Relaxed structures: Pbcn CaNb2O6(100) on Cmc21 Ge2ON2(110)

1 cell of CaNb2O6(100) on 1 of Ge2ON2(110), with [001] along [001]; the film is strained by −1.9% and −4.7% in the plane and +2.8% along its normal. The learned potential PET-MAD placed the film on the substrate, for up to three pairs of terminations. DFT then relaxed up to 6 Å on each side of the interface, with the rest of the substrate held and the rest of the film rigid, and the same atoms of each slab alone.

The interface (6 Ca, 16 Ge, 16 N, 12 Nb and 44 O atoms), relaxed in r2SCAN+rVV10:
94
Lattice="5.1091 0 0 0 5.4668 0 0 0 56" pbc="T T F"
N 0.735 2.428 7.369
Ge 2.362 2.766 7.796
O 3.079 4.341 7.806
N 3.353 1.556 8.643
Ge 0.048 1.735 8.874
Ge 2.573 5.447 9.12
N 0.78 0.107 9.377
O 0.376 2.779 10.29
Ge 0.019 4.463 10.627
N 3.333 4.806 10.647
N 0.777 4.809 12.257
Ge 2.571 5.132 12.283
O 3.016 1.32 12.688
N 3.332 4.025 13.527
Ge 0.016 4.192 13.803
Ge 2.571 2.423 13.987
N 0.777 2.591 14.263
O 0.462 5.295 15.102
Ge 0.016 1.484 15.508
N 3.332 1.806 15.534
N 0.777 1.789 17.145
Ge 2.571 2.111 17.172
O 3.016 3.766 17.577
N 3.332 1.004 18.416
Ge 0.016 1.171 18.692
Ge 2.571 4.87 18.876
N 0.777 5.037 19.152
O 0.462 2.275 19.991
Ge 0.016 3.93 20.397
N 3.337 4.273 20.44
N 0.789 4.248 22.014
Ge 2.565 4.676 22.055
O 2.761 0.945 22.279
N 3.317 3.63 23.416
Ge 0.031 3.749 23.581
Ge 2.611 1.906 23.772
N 0.87 2.294 24.276
O 0.551 4.974 24.759
N 3.338 1.09 25.159
Ge 5.084 1.11 25.369
Ca 2.327 4.46 26.032
O 0.898 0.995 26.932
O 3.206 2.688 27.472
O 0.76 3.609 27.586
O 3.53 5.377 27.648
Nb 1.731 1.989 28.369
Nb 4.286 4.06 28.566
O 0.045 2.268 29.608
O 2.575 3.658 29.714
O 2.52 1.035 29.867
O 0.019 5.054 29.98
Nb 4.229 1.403 31.089
Nb 1.694 4.722 31.076
O 0.581 0.709 32.108
O 3.136 5.454 32.11
O 3.656 2.627 32.258
O 1.101 3.535 32.253
Ca 1.944 1.811 33.629
Ca 4.502 4.35 33.629
O 0.237 2.624 34.999
O 2.791 3.533 35.007
O 0.756 5.452 35.149
O 3.31 0.709 35.151
Nb 4.761 1.423 36.177
Nb 2.207 4.742 36.176
O 1.292 1.046 37.367
O 3.85 5.12 37.369
O 3.848 2.387 37.591
O 1.295 3.779 37.594
Nb 2.207 2.007 38.784
Nb 4.763 4.158 38.784
O 0.757 2.72 39.811
O 3.312 3.443 39.81
O 2.791 0.803 39.958
O 0.239 5.359 39.961
Ca 4.501 1.618 41.331
Ca 1.951 4.544 41.333
O 1.101 0.798 42.706
O 3.658 5.365 42.71
O 3.133 2.724 42.847
O 0.58 3.438 42.849
Nb 1.677 2.015 43.876
Nb 4.24 4.152 43.874
O 2.594 3.795 45.044
O 0.025 2.396 45.088
O 2.581 1.096 45.328
O 0.035 5.143 45.275
Nb 1.685 4.778 46.438
Nb 4.241 1.448 46.544
O 3.163 5.414 47.457
O 0.54 0.648 47.559
O 1.167 3.522 47.592
O 3.699 2.608 47.776
Ca 4.599 4.368 48.633

The strained slab of Pbcn CaNb2O6(100) alone (6 Ca, 12 Nb and 36 O atoms), relaxed in r2SCAN+rVV10:
54
Lattice="5.1091 0 0 0 5.4668 0 0 0 35.84" pbc="T T F"
Ca 2.042 4.534 6.787
O 1.123 0.823 7.62
O 3.089 2.782 7.836
O 3.711 5.383 7.825
O 0.602 3.477 7.937
Nb 1.677 1.975 8.856
Nb 4.235 4.115 8.967
O 0.031 2.336 10.077
O 2.591 3.748 10.126
O 2.581 1.033 10.311
O 0.043 5.098 10.357
Nb 4.225 1.415 11.522
Nb 1.681 4.742 11.525
O 0.579 0.71 12.547
O 3.135 5.455 12.55
O 3.654 2.628 12.698
O 1.1 3.536 12.693
Ca 1.943 1.812 14.069
Ca 4.5 4.351 14.069
O 0.236 2.625 15.439
O 2.79 3.534 15.447
O 3.309 0.71 15.591
O 0.755 5.453 15.588
Nb 4.76 1.424 16.617
Nb 2.206 4.742 16.616
O 1.291 1.047 17.807
O 3.849 5.121 17.809
O 3.847 2.388 18.031
O 1.294 3.78 18.034
Nb 2.206 2.008 19.224
Nb 4.762 4.159 19.224
O 3.31 3.444 20.25
O 0.756 2.72 20.251
O 2.79 0.804 20.398
O 0.238 5.36 20.401
Ca 4.5 1.619 21.771
Ca 1.95 4.545 21.773
O 1.1 0.799 23.147
O 3.656 5.366 23.151
O 3.132 2.725 23.287
O 0.579 3.439 23.289
Nb 1.675 2.016 24.316
Nb 4.239 4.153 24.314
O 0.024 2.397 25.528
O 2.593 3.795 25.484
O 0.034 5.144 25.715
O 2.58 1.097 25.768
Nb 1.684 4.779 26.878
Nb 4.24 1.449 26.984
O 3.162 5.415 27.897
O 0.538 0.649 27.999
O 1.165 3.523 28.032
O 3.697 2.609 28.215
Ca 4.598 4.368 29.073
